Relaxed structures from a DFT study of these cases:
- tetrakis(dimethylamido)hafnium adsorbed on a full inhibitor layer of C6H6 (bound by C6H6 → C6H5* + ½ H2; 2.7 per nm²) on bare W(110)
- the reaction Hf(NMe2)4 → C8H23HfN4* + H* (by C-H scission; Hf(NMe2)4 = tetrakis(dimethylamido)hafnium) at a full inhibitor layer of C6H6 (bound by C6H6 → C6H5* + ½ H2; 2.7 per nm²) on bare W(110)
- the reaction Hf(NMe2)4 → Hf(NMe2)3* + NMe2* (Hf(NMe2)4 = tetrakis(dimethylamido)hafnium) at a full inhibitor layer of C6H6 (bound by C6H6 → C6H5* + ½ H2; 2.7 per nm²) on bare W(110)
- tetrakis(dimethylamido)hafnium adsorbed on a full inhibitor layer of C6H6 (bound by C6H6 → C6H5* + ½ H2; 2.7 per nm²), less one molecule per cell, on bare W(110)
- the reaction Hf(NMe2)4 → C8H23HfN4* + H* (by C-H scission; Hf(NMe2)4 = tetrakis(dimethylamido)hafnium) at a full inhibitor layer of C6H6 (bound by C6H6 → C6H5* + ½ H2; 2.7 per nm²), less one molecule per cell, on bare W(110)

They can include metastable forms and reference structures, such as a clean host or a free molecule. Learned potentials proposed many of the starting structures, and made any amorphous part.

A slab (C26H39HfN4W84), relaxed in r2SCAN+rVV10 with the first 42 atoms held:
154
Lattice="12.9382 0 0 -5.9863 11.47 0 0 0 27.5" pbc="T T F"
W 3.862 0.273 6
W 11.586 0.819 6
W 6.373 1.365 6
W 1.159 1.912 6
W 8.883 2.458 6
W 3.669 3.004 6
W -1.545 3.55 6
W 6.179 4.096 6
W 0.965 4.643 6
W 8.69 5.189 6
W 3.476 5.735 6
W -1.738 6.281 6
W 5.986 6.827 6
W 0.772 7.374 6
W 8.497 7.92 6
W 3.283 8.466 6
W -1.931 9.012 6
W 5.793 9.558 6
W 0.579 10.104 6
W -4.635 10.651 6
W 3.09 11.197 6
W 0 0 8.235
W 7.724 0.546 8.235
W 2.51 1.092 8.235
W 10.235 1.639 8.235
W 5.021 2.185 8.235
W -0.193 2.731 8.235
W 7.531 3.277 8.235
W 2.317 3.823 8.235
W 10.042 4.37 8.235
W 4.828 4.916 8.235
W -0.386 5.462 8.235
W 7.338 6.008 8.235
W 2.124 6.554 8.235
W -3.09 7.101 8.235
W 4.635 7.647 8.235
W -0.579 8.193 8.235
W 7.145 8.739 8.235
W 1.931 9.285 8.235
W -3.283 9.832 8.235
W 4.441 10.378 8.235
W -0.772 10.924 8.235
W 6.391 1.335 10.439
W 8.673 5.197 10.448
W 3.859 0.281 10.457
W 11.601 0.819 10.451
W 1.194 1.921 10.45
W 8.884 2.47 10.488
W 3.686 3.014 10.481
W -1.553 3.531 10.47
W 6.173 4.074 10.463
W 0.952 4.645 10.465
W 3.448 5.721 10.505
W -1.741 6.28 10.491
W 5.982 6.835 10.496
W 0.779 7.376 10.49
W 8.506 7.937 10.476
W 3.288 8.447 10.457
W -1.932 9.025 10.475
W 5.801 9.556 10.472
W 0.595 10.095 10.472
W -4.638 10.63 10.496
W 3.095 11.189 10.489
W 2.474 1.073 12.595
W 5.073 2.165 12.646
W -0.19 2.697 12.635
W 7.507 3.27 12.623
W -0.441 5.485 12.608
W 7.314 6.037 12.565
W -3.125 7.145 12.629
W 4.602 7.652 12.606
W 4.453 10.378 12.591
W 6.934 11.453 12.608
W 7.754 0.601 12.725
W 10.213 1.588 12.74
W 9.968 4.441 12.734
W 4.84 4.933 12.747
W 2.098 6.547 12.66
W 1.933 9.273 12.703
W -3.296 9.81 12.685
W -0.786 10.921 12.65
W 2.234 3.82 12.783
W -0.623 8.16 12.787
W 7.156 8.767 12.852
C -1.462 2.844 14.314
C 4.308 3.183 14.309
C 1.032 10.93 14.347
C 2.943 2.731 14.625
C -1.701 4.27 14.586
C 8.865 3.662 14.694
H 6.626 6.249 14.736
C 2.417 5.103 14.763
H 4.623 8.157 14.846
C -1.131 9.805 14.793
C -0.384 11.035 14.764
H 2.785 1.668 14.89
C 10.552 1.88 14.912
C 9.185 2.232 14.935
C 4.774 4.421 14.929
C 9.906 4.666 14.932
H -0.857 4.931 14.877
C 1.74 9.745 14.861
C 1.991 3.727 15.005
H 7.863 3.97 15.012
C 3.834 5.466 15
N 6.76 8.363 15.047
C -0.448 8.526 14.971
H 1.683 5.842 15.082
C 0.991 8.556 15.056
H -2.169 9.833 15.13
H 0.753 1.318 15.216
H 5.238 0.455 15.265
H 10.887 0.951 15.348
H 2.719 9.842 15.315
H 6.78 11.311 15.304
H 5.73 4.472 15.431
H 9.699 5.624 15.381
H 8.188 6.848 15.364
C 7.104 6.991 15.425
H 5.189 9.724 15.413
H 8.457 1.618 15.454
H 1.035 3.496 15.456
H -0.984 7.743 15.494
H 1.484 7.706 15.515
C 5.392 8.65 15.48
H 4.042 6.364 15.57
C 0.427 0.543 15.918
Hf -4.633 9.323 16.326
H 6.746 6.737 16.434
H 5.225 8.315 16.511
H -0.259 1.021 16.634
N -4.48 11.327 16.584
N -3.064 8.272 17.105
H 2.672 1.526 17.186
H 9.272 6.254 17.222
H -1.914 6.493 17.19
H -2.135 10.156 17.383
C 2.098 0.69 17.61
C -2.865 6.914 17.553
H -1.072 8.789 17.603
C -2.099 9.137 17.773
H 6.106 10.936 17.798
N 7.1 9.083 17.979
H 1.315 1.127 18.249
H 2.761 0.116 18.256
C 6.135 10.057 18.441
H 7.784 7.171 18.548
H 5.115 9.638 18.471
H -2.835 6.862 18.652
H 6.053 7.438 18.812
C 7.047 7.919 18.836
H -2.27 9.171 18.859
H 6.366 10.396 19.463
H 7.239 8.187 19.887

A slab (C26H39HfN4W84), relaxed in r2SCAN+rVV10 with the first 42 atoms held:
154
Lattice="12.9382 0 0 -5.9863 11.47 0 0 0 27.5" pbc="T T F"
W 3.862 0.273 6
W 11.586 0.819 6
W 6.373 1.365 6
W 1.159 1.912 6
W 8.883 2.458 6
W 3.669 3.004 6
W -1.545 3.55 6
W 6.179 4.096 6
W 0.965 4.643 6
W 8.69 5.189 6
W 3.476 5.735 6
W -1.738 6.281 6
W 5.986 6.827 6
W 0.772 7.374 6
W 8.497 7.92 6
W 3.283 8.466 6
W -1.931 9.012 6
W 5.793 9.558 6
W 0.579 10.104 6
W -4.635 10.651 6
W 3.09 11.197 6
W 0 0 8.235
W 7.724 0.546 8.235
W 2.51 1.092 8.235
W 10.235 1.639 8.235
W 5.021 2.185 8.235
W -0.193 2.731 8.235
W 7.531 3.277 8.235
W 2.317 3.823 8.235
W 10.042 4.37 8.235
W 4.828 4.916 8.235
W -0.386 5.462 8.235
W 7.338 6.008 8.235
W 2.124 6.554 8.235
W -3.09 7.101 8.235
W 4.635 7.647 8.235
W -0.579 8.193 8.235
W 7.145 8.739 8.235
W 1.931 9.285 8.235
W -3.283 9.832 8.235
W 4.441 10.378 8.235
W -0.772 10.924 8.235
W 6.389 1.336 10.446
W 1.192 1.923 10.444
W 3.866 0.289 10.461
W 11.604 0.81 10.459
W 8.884 2.463 10.496
W 3.681 3.012 10.48
W -1.556 3.53 10.476
W 6.168 4.077 10.47
W 0.939 4.646 10.463
W 8.679 5.186 10.45
W 3.455 5.722 10.491
W -1.742 6.276 10.493
W 5.992 6.829 10.482
W 0.774 7.374 10.481
W 8.51 7.925 10.457
W 3.289 8.46 10.455
W -1.931 9.026 10.476
W 5.799 9.553 10.477
W 0.587 10.105 10.478
W -4.626 10.64 10.481
W 3.097 11.189 10.498
W 2.48 1.083 12.644
W 5.07 2.19 12.646
W -0.194 2.687 12.637
W 7.507 3.275 12.631
W -0.412 5.485 12.626
W 7.314 6.039 12.567
W 2.071 6.57 12.649
W -3.118 7.127 12.612
W 4.598 7.659 12.616
W -3.284 9.818 12.635
W -5.965 11.466 12.596
W 7.745 0.588 12.744
W 10.213 1.565 12.75
W 2.246 3.811 12.698
W 1.902 9.287 12.676
W 4.51 10.357 12.66
W -0.785 10.92 12.691
W 9.975 4.424 12.765
W 4.844 4.925 12.754
W -0.626 8.153 12.793
W 7.185 8.763 12.772
H 3.776 6.319 13.68
C -1.464 2.861 14.314
C 4.292 3.213 14.306
C 1.035 10.88 14.366
C 2.914 2.707 14.487
C 5.098 8.71 14.55
C -1.715 4.276 14.633
H 2.79 1.592 14.692
C 8.869 3.616 14.705
H 6.409 6.401 14.686
H 4.864 9.805 14.739
C 1.771 9.679 14.817
C -0.366 10.957 14.829
C 10.586 1.863 14.916
C 9.213 2.186 14.946
H -0.87 4.934 14.923
C 1.04 8.459 14.938
N 6.557 8.53 14.873
C -1.094 9.73 14.936
H 7.856 3.898 15.014
C 9.883 4.642 14.98
C -0.409 8.452 14.987
C 1.987 3.625 15.1
C 4.748 4.349 15.072
H 5.234 0.396 15.275
H 0.98 3.293 15.315
H 5.796 4.389 15.348
H 1.547 7.566 15.309
H 4.457 8.172 15.267
H -2.122 9.746 15.297
H 2.742 9.778 15.287
H 10.974 0.953 15.357
H 7.942 7.049 15.393
C 6.859 7.174 15.357
H 0.37 1.32 15.522
H 8.496 1.563 15.47
H 9.636 5.587 15.451
H -0.899 7.63 15.498
H -4.578 11.386 15.671
C 2.488 4.738 15.865
C 3.815 5.049 15.911
C 0.824 0.644 16.26
H 6.411 6.961 16.348
H 1.77 5.3 16.456
H 4.168 5.85 16.554
Hf 6.961 9.464 16.829
H 1.538 1.223 16.866
N 6.784 11.443 17.074
H -2.766 7.409 17.216
H 4.14 10.007 17.181
H 11.566 1.672 17.436
H 8.514 6.854 17.503
H 3.494 8.416 17.609
N -4.166 8.954 17.587
H -2.215 9.776 17.634
C -3.684 7.6 17.794
C 4.195 9.204 17.924
H -3.522 10.932 17.942
C 12.076 0.864 17.976
N 5.552 8.704 18.055
C -3.197 9.905 18.11
H 11.334 0.314 18.557
H -0.158 1.332 18.678
H 5.024 6.811 18.836
H -3.443 7.427 18.852
H 3.827 9.616 18.874
C 5.658 7.68 19.071
H 6.689 7.333 19.163
H -3.057 9.768 19.191
H 5.343 8.056 20.054

A slab (C26H39HfN4W84), relaxed in r2SCAN+rVV10 with the first 42 atoms held:
154
Lattice="12.9382 0 0 -5.9863 11.47 0 0 0 27.5" pbc="T T F"
W 3.862 0.273 6
W 11.586 0.819 6
W 6.373 1.365 6
W 1.159 1.912 6
W 8.883 2.458 6
W 3.669 3.004 6
W -1.545 3.55 6
W 6.179 4.096 6
W 0.965 4.643 6
W 8.69 5.189 6
W 3.476 5.735 6
W -1.738 6.281 6
W 5.986 6.827 6
W 0.772 7.374 6
W 8.497 7.92 6
W 3.283 8.466 6
W -1.931 9.012 6
W 5.793 9.558 6
W 0.579 10.104 6
W -4.635 10.651 6
W 3.09 11.197 6
W 0 0 8.235
W 7.724 0.546 8.235
W 2.51 1.092 8.235
W 10.235 1.639 8.235
W 5.021 2.185 8.235
W -0.193 2.731 8.235
W 7.531 3.277 8.235
W 2.317 3.823 8.235
W 10.042 4.37 8.235
W 4.828 4.916 8.235
W -0.386 5.462 8.235
W 7.338 6.008 8.235
W 2.124 6.554 8.235
W -3.09 7.101 8.235
W 4.635 7.647 8.235
W -0.579 8.193 8.235
W 7.145 8.739 8.235
W 1.931 9.285 8.235
W -3.283 9.832 8.235
W 4.441 10.378 8.235
W -0.772 10.924 8.235
W 6.391 1.334 10.444
W 1.194 1.917 10.449
W 8.675 5.19 10.449
W 3.291 8.457 10.448
W 3.865 0.285 10.47
W 11.605 0.818 10.456
W 8.884 2.468 10.491
W 3.682 3.003 10.481
W -1.558 3.534 10.472
W 6.17 4.075 10.466
W 0.937 4.645 10.46
W 3.452 5.715 10.48
W -1.747 6.281 10.494
W 5.99 6.834 10.482
W 0.774 7.373 10.477
W 8.505 7.936 10.474
W -1.93 9.027 10.477
W 5.801 9.565 10.481
W 0.591 10.104 10.473
W -4.626 10.642 10.498
W 3.105 11.19 10.492
W 0.048 0 12.64
W -0.191 2.686 12.635
W 7.516 3.268 12.632
W -0.416 5.491 12.621
W 7.317 6.035 12.566
W 2.066 6.566 12.644
W -3.127 7.143 12.615
W 4.591 7.619 12.57
W 7.761 0.585 12.727
W 2.482 1.089 12.678
W 10.215 1.572 12.727
W 5.08 2.178 12.651
W 2.247 3.813 12.687
W 4.857 4.899 12.729
W 1.933 9.285 12.667
W -3.291 9.834 12.665
W 4.509 10.364 12.655
W -0.77 10.913 12.688
W 9.973 4.436 12.762
W -0.618 8.157 12.781
W 7.152 8.771 12.844
H 3.77 6.276 13.635
C -1.489 2.883 14.28
C 4.324 3.216 14.309
C 1.099 10.867 14.351
C 2.935 2.736 14.481
C 5.307 8.683 14.462
C -1.722 4.294 14.621
H 2.793 1.626 14.716
C 8.859 3.645 14.705
H 6.58 6.325 14.669
H 4.641 7.871 14.823
C 1.843 9.672 14.808
C -0.3 10.941 14.812
C 10.565 1.88 14.884
C 9.199 2.215 14.942
H -0.87 4.945 14.91
C 1.113 8.447 14.918
N 6.685 8.442 14.912
H 4.903 9.631 14.889
C -1.024 9.714 14.922
H 7.854 3.935 15.028
C 9.882 4.666 14.976
C -0.337 8.44 14.968
C 2.025 3.692 15.072
C 4.791 4.347 15.069
H 5.305 0.377 15.27
H 10.981 0.986 15.334
H 1.003 3.398 15.257
H 5.843 4.39 15.327
H 1.62 7.556 15.294
H -2.051 9.74 15.279
H 2.804 9.776 15.3
C 6.977 7.091 15.383
H 8.484 1.59 15.467
H 9.647 5.605 15.463
H 8.057 6.984 15.468
H -0.824 7.611 15.469
C 2.542 4.782 15.854
C 3.874 5.063 15.91
H 1.135 1.393 15.953
Hf 7.473 10.056 16.176
H 6.514 6.865 16.347
H -0.279 2.335 16.395
H 1.833 5.351 16.449
H 4.245 5.838 16.573
C 0.361 1.505 16.718
N 12.546 0.282 16.854
H 4.863 8.195 16.861
H -3.625 7.893 16.958
N -3.587 10.005 16.952
H 2.848 0.588 17.147
H -2.012 8.604 17.132
H -1.746 10.978 17.279
C -3.069 8.723 17.401
H 10.816 1.281 17.528
C -2.811 11.088 17.524
H 0.847 1.803 17.662
N 6.605 9.017 17.733
C 11.474 0.447 17.811
C 5.335 8.333 17.833
H 4.881 11.014 17.878
H 5.436 7.341 18.304
H -3.141 8.622 18.493
H 4.624 8.896 18.459
H -2.89 11.105 18.622
H 11.864 0.674 18.814
C 7.091 9.269 19.08
H -4.942 9.877 19.07
H 7.313 8.329 19.608
H 6.339 9.802 19.681
